Relaxed point defects in TaON (P21/c)

Each is one defect in a periodic cell, named by the atoms that it adds and removes. Nearby atoms may have rearranged, and its site needn't be the most stable one. Unless it was free, the lattice is the bulk crystal's, which may come from another functional.

One O vacancy (N32O31Ta32), relaxed in r2SCAN:
95
Lattice="-1.7301 0 10.2271 9.0782 0 5.1072 2.5951 10.0694 -15.3407" pbc="T T T"
N 2.434 8.777 -12.668
Ta 5.925 9.826 -11.699
O 4.638 8.473 -11.006
N 1.988 8.839 -10.115
N 6.972 8.836 -10.123
Ta 5.492 7.787 -9.126
O 9.213 9.207 -8.455
O 4.228 9.191 -8.444
N 1.559 8.788 -7.56
N 6.536 8.786 -7.567
O 3.344 5.908 -6.877
Ta 5.058 9.846 -6.569
Ta 10.043 9.841 -6.566
Ta 2.081 7.332 -6.213
Ta 7.057 7.33 -6.221
O 3.794 8.439 -5.884
O 8.771 8.436 -5.903
N 5.58 6.269 -5.22
N 1.117 3.81 -4.999
N 1.124 8.836 -5.007
N 6.102 8.849 -5.013
O 2.913 6.683 -4.322
O 7.883 6.679 -4.335
Ta 4.633 7.781 -4.009
Ta 9.591 7.786 -4.01
Ta 1.652 5.27 -3.656
Ta 6.623 5.263 -3.664
O 3.358 4.143 -3.353
O 3.364 9.216 -3.321
O 8.331 9.197 -3.346
N 5.144 6.317 -2.662
N 10.12 6.336 -2.666
N 5.667 3.744 -2.455
N 5.673 8.774 -2.459
N 0.691 3.746 -2.442
O 2.483 5.915 -1.772
O 7.455 5.916 -1.782
Ta 4.193 4.805 -1.455
Ta 9.158 4.815 -1.458
Ta 9.159 9.845 -1.456
Ta 1.212 2.291 -1.101
Ta 1.214 7.319 -1.102
Ta 6.189 7.32 -1.103
O 2.928 3.394 -0.782
O 7.901 3.399 -0.784
O 7.9 8.432 -0.786
N 4.708 6.265 -0.107
N 9.691 6.263 -0.109
N 0.262 3.808 0.117
N 5.236 3.811 0.102
O 2.048 1.648 0.807
O 2.047 6.684 0.781
O 7.02 6.677 0.778
Ta 3.76 2.753 1.104
Ta 8.724 2.75 1.105
Ta 8.736 7.786 1.1
Ta 5.756 5.266 1.45
Ta 0.818 0.219 1.453
Ta 0.786 5.271 1.457
O 2.504 4.175 1.766
O 7.465 4.161 1.775
N 4.263 1.292 2.448
N 9.254 6.323 2.447
N 4.283 6.33 2.451
N 4.806 3.749 2.66
N -0.172 3.768 2.671
O 6.58 0.882 3.331
O 6.586 5.917 3.337
Ta 3.326 4.811 3.655
Ta 8.292 4.807 3.661
Ta 0.33 2.322 4.028
Ta 5.319 2.289 4.006
O 2.084 3.347 4.286
O 7.036 3.399 4.333
N 3.833 1.227 4.988
N 8.815 1.231 5
N 8.818 6.263 5.005
N 4.366 3.81 5.219
O 1.198 1.611 5.855
O 6.158 1.639 5.892
Ta 2.898 2.737 6.207
Ta 7.882 2.744 6.217
Ta -0.081 0.226 6.565
Ta 4.895 0.227 6.555
O 6.607 4.155 6.882
N 3.424 1.289 7.556
N 8.492 1.305 7.592
O 0.752 0.887 8.449
O 5.738 0.888 8.442
Ta 4.465 2.291 9.115
N 2.986 1.235 10.115
N 7.95 1.229 10.118
O 5.284 1.645 11.007
Ta 4.024 0.234 11.675
N 7.527 1.291 12.669
